Relaxed structures: P6/mmm AlB2(0001) on Fm-3m ScS(100)

5 cells of AlB2(0001) on 3 of ScS(100), with [1-100] along [001]; the film is strained by +4.5% and +0.6% in the plane and +0.1% along its normal. The learned potential PET-MAD placed the film on the substrate, for up to three pairs of terminations. DFT then relaxed up to 6 Å on each side of the interface, with the rest of the substrate held and the rest of the film rigid, and the same atoms of each slab alone.

The interface (20 Al, 40 B, 15 S and 15 Sc atoms), relaxed in r2SCAN+rVV10:
90
Lattice="3.6805 3.6805 0 -7.3609 3.6805 0 0 0 38.4" pbc="T T F"
S -1.841 1.835 6.802
S -5.521 5.516 6.802
S -1.84 5.516 6.802
Sc -3.681 3.675 7.108
Sc 0 3.675 7.108
Sc -3.681 7.355 7.108
Sc -1.839 1.836 9.487
Sc -5.52 5.517 9.487
Sc -1.839 5.517 9.487
S -3.682 3.676 9.57
S -0.001 3.676 9.57
S -3.682 7.356 9.57
Sc 0 0 12.113
S -1.84 1.84 12.113
S 1.84 1.84 12.113
Sc -3.681 3.68 12.113
Sc 0 3.681 12.113
S -1.84 5.521 12.113
S -3.681 3.68 14.733
S 0 3.68 14.748
S 3.679 3.68 14.733
Sc -5.519 5.518 14.741
Sc -1.843 5.523 14.739
Sc -1.841 1.84 14.777
S -1.84 1.835 17.295
S 1.826 1.849 17.275
S -1.831 5.507 17.272
Sc -0.006 3.681 18.011
Sc -3.612 7.28 18.23
Sc -3.753 3.752 18.251
B -0.101 1.328 20.233
B -3.537 2.29 20.227
B -5.259 2.806 20.222
B -2.299 3.529 20.228
B 2.344 3.772 20.234
B -5.737 4.491 20.215
B -2.813 5.25 20.222
B -4.5 5.729 20.215
B -0.584 3.042 20.269
B 0.631 4.256 20.269
Al -1.819 1.81 21.681
Al 1.134 2.537 21.693
Al -4.022 4.014 21.713
Al -1.087 4.758 21.695
Al -3.294 6.965 21.712
B -0.099 1.312 23.432
B -3.534 2.291 23.433
B -5.254 2.786 23.43
B -0.592 3.023 23.427
B -2.31 3.522 23.433
B 2.356 3.762 23.433
B 0.638 4.26 23.428
B -5.741 4.497 23.432
B -2.8 5.234 23.431
B -4.515 5.729 23.432
Al -1.818 1.8 25.044
Al 1.126 2.537 25.044
Al -4.027 4.009 25.044
Al -1.082 4.745 25.044
Al -3.29 6.953 25.044
B -0.1 1.311 26.679
B -3.536 2.288 26.679
B -5.252 2.783 26.679
B -0.592 3.024 26.679
B -2.308 3.519 26.679
B 2.353 3.76 26.679
B 0.637 4.255 26.679
B -5.744 4.497 26.679
B -2.8 5.233 26.679
B -4.516 5.728 26.679
Al -1.82 1.804 28.3
Al 1.125 2.541 28.3
Al -4.028 4.013 28.3
Al -1.084 4.749 28.3
Al -3.292 6.957 28.3
B -0.091 1.312 29.902
B -3.526 2.291 29.903
B -5.243 2.784 29.902
B -0.582 3.027 29.903
B -2.299 3.52 29.902
B 2.363 3.763 29.903
B 0.645 4.256 29.902
B -5.734 4.499 29.903
B -2.79 5.235 29.903
B -4.507 5.728 29.902
Al -1.807 1.804 31.63
Al 1.137 2.54 31.63
Al -4.015 4.013 31.63
Al -1.071 4.749 31.63
Al -3.279 6.957 31.63

The strained slab of P6/mmm AlB2(0001) alone (20 Al and 40 B atoms), relaxed in r2SCAN+rVV10:
60
Lattice="3.6805 3.6805 0 -7.3609 3.6805 0 0 0 25.6" pbc="T T F"
B 0.321 1.39 7.018
B -4.832 2.862 7.018
B -1.887 3.599 7.018
B 1.057 4.335 7.018
B -4.096 5.807 7.018
B -1.407 1.872 7.058
B 1.537 2.608 7.058
B -6.56 3.344 7.058
B -3.616 4.08 7.058
B -0.671 4.816 7.058
Al -3.117 2.366 8.366
Al -0.173 3.102 8.366
Al 2.771 3.838 8.366
Al -5.326 4.574 8.366
Al -2.382 5.31 8.366
B -0.106 1.313 10.405
B -5.259 2.785 10.405
B -2.314 3.522 10.405
B 0.63 4.257 10.405
B -4.524 5.73 10.405
B -3.542 2.298 10.458
B -0.598 3.034 10.458
B 2.347 3.771 10.458
B -5.75 4.506 10.457
B -2.807 5.243 10.457
Al -1.828 1.8 11.93
Al 1.116 2.536 11.93
Al -4.037 4.009 11.93
Al -1.092 4.745 11.93
Al -3.3 6.953 11.93
B -0.11 1.311 13.565
B -3.546 2.288 13.565
B -5.262 2.783 13.565
B -0.601 3.024 13.565
B -2.318 3.519 13.565
B 2.343 3.761 13.565
B 0.627 4.255 13.565
B -5.754 4.497 13.565
B -2.81 5.233 13.565
B -4.526 5.728 13.565
Al -1.83 1.804 15.186
Al 1.115 2.541 15.186
Al -4.038 4.013 15.186
Al -1.094 4.749 15.186
Al -3.302 6.957 15.186
B -0.101 1.312 16.789
B -3.536 2.291 16.789
B -5.253 2.784 16.789
B -0.592 3.027 16.789
B -2.309 3.52 16.789
B 2.353 3.763 16.789
B 0.635 4.256 16.789
B -5.744 4.499 16.789
B -2.8 5.235 16.789
B -4.517 5.728 16.789
Al -1.817 1.804 18.516
Al 1.127 2.54 18.516
Al -4.025 4.013 18.516
Al -1.081 4.749 18.516
Al -3.289 6.957 18.516

The interface (20 Al, 40 B, 15 S and 15 Sc atoms), relaxed in r2SCAN+rVV10:
90
Lattice="3.6805 3.6805 0 -7.3609 3.6805 0 0 0 38.4" pbc="T T F"
S -1.841 1.835 6.858
S -5.521 5.516 6.858
S -1.84 5.516 6.858
Sc -3.681 3.675 7.164
Sc 0 3.675 7.164
Sc -3.681 7.355 7.164
Sc -1.839 1.836 9.543
Sc -5.52 5.517 9.543
Sc -1.839 5.517 9.543
S -3.682 3.676 9.626
S -0.001 3.676 9.626
S -3.682 7.356 9.626
Sc 0 0 12.169
S -1.84 1.84 12.169
S 1.84 1.84 12.169
Sc -3.681 3.68 12.169
Sc 0 3.681 12.169
S -1.84 5.521 12.169
S 0.012 0.012 14.816
Sc -1.833 1.844 14.767
Sc 1.851 1.853 14.763
S -3.67 3.692 14.813
S 0.007 3.687 14.811
Sc -1.83 5.533 14.77
S -1.862 1.826 17.275
S 1.877 1.88 17.277
S -1.801 5.549 17.28
Sc -7.304 3.725 17.83
Sc -3.642 3.731 17.841
Sc -0.037 3.644 17.854
Al 0.169 1.715 20.342
Al -4.994 3.235 20.349
Al -1.992 3.876 20.339
Al 0.912 4.626 20.369
Al -4.164 6.092 20.354
B -1.515 2.194 22.037
B -5.44 4.898 22.043
B -2.495 5.634 22.041
B -3.235 2.69 22.077
B 1.43 2.936 22.069
B -0.286 3.427 22.089
B -6.668 3.668 22.087
B 2.657 4.158 22.08
B -3.72 4.402 22.085
B -0.773 5.139 22.063
Al 0.205 1.708 23.692
Al -4.947 3.178 23.692
Al -2.003 3.918 23.691
Al 0.941 4.655 23.695
Al -4.21 6.125 23.693
B -1.513 2.198 25.346
B -3.23 2.693 25.346
B 1.431 2.934 25.346
B -0.285 3.429 25.346
B -6.666 3.67 25.346
B 2.659 4.165 25.346
B -3.721 4.406 25.346
B -5.438 4.901 25.346
B -0.777 5.142 25.346
B -2.494 5.637 25.346
Al 0.204 1.71 26.978
Al -4.948 3.182 26.978
Al -2.004 3.918 26.978
Al 0.941 4.654 26.978
Al -4.212 6.126 26.978
B -1.503 2.195 28.581
B -3.218 2.69 28.581
B 1.441 2.931 28.581
B -0.274 3.426 28.581
B -6.656 3.667 28.581
B 2.67 4.162 28.581
B -3.711 4.404 28.581
B -5.427 4.898 28.581
B -0.767 5.14 28.581
B -2.482 5.634 28.581
Al 0.216 1.714 30.332
Al -4.937 3.186 30.332
Al -1.992 3.922 30.332
Al 0.952 4.658 30.332
Al -4.2 6.131 30.332
B -1.499 2.207 31.818
B -3.221 2.693 31.822
B 1.446 2.943 31.818
B -0.276 3.429 31.822
B -6.651 3.679 31.818
B 2.668 4.165 31.822
B -3.707 4.415 31.818
B -5.429 4.901 31.822
B -0.762 5.151 31.818
B -2.485 5.637 31.822

The strained slab of P6/mmm AlB2(0001) alone (20 Al and 40 B atoms), relaxed in r2SCAN+rVV10:
60
Lattice="3.6805 3.6805 0 -7.3609 3.6805 0 0 0 25.6" pbc="T T F"
Al 0.229 1.728 6.989
Al -4.922 3.198 6.989
Al -1.978 3.934 6.989
Al 0.966 4.672 6.989
Al -4.187 6.143 6.989
B -0.999 0.5 8.769
B -1.491 2.217 8.769
B -3.207 2.708 8.769
B 1.454 2.953 8.769
B -0.263 3.444 8.769
B -6.644 3.689 8.768
B -3.699 4.426 8.769
B -5.416 4.915 8.768
B -0.754 5.162 8.769
B -2.471 5.652 8.768
Al 0.225 1.726 10.372
Al -4.927 3.199 10.372
Al -1.983 3.935 10.372
Al 0.962 4.671 10.372
Al -4.191 6.143 10.372
B -1.002 0.501 12.042
B -1.493 2.215 12.042
B -3.21 2.709 12.042
B 1.451 2.95 12.042
B -0.265 3.446 12.042
B -6.646 3.687 12.042
B -3.702 4.423 12.042
B -5.418 4.918 12.042
B -0.757 5.159 12.042
B -2.474 5.654 12.042
Al 0.224 1.726 13.674
Al -4.928 3.199 13.674
Al -1.984 3.935 13.674
Al 0.96 4.671 13.674
Al -4.192 6.143 13.674
B -0.99 0.498 15.277
B -1.483 2.212 15.276
B -3.199 2.707 15.277
B 1.461 2.948 15.276
B -0.254 3.443 15.277
B -6.636 3.684 15.276
B -3.691 4.42 15.276
B -5.407 4.915 15.277
B -0.747 5.156 15.276
B -2.462 5.651 15.277
Al 0.236 1.731 17.028
Al -4.917 3.203 17.028
Al -1.972 3.939 17.028
Al 0.972 4.675 17.028
Al -4.181 6.147 17.028
B -0.993 0.501 18.517
B -1.479 2.224 18.514
B -3.201 2.71 18.517
B 1.466 2.96 18.514
B -0.257 3.446 18.517
B -6.631 3.696 18.514
B -3.687 4.432 18.514
B -5.409 4.918 18.517
B -0.743 5.168 18.514
B -2.465 5.654 18.517
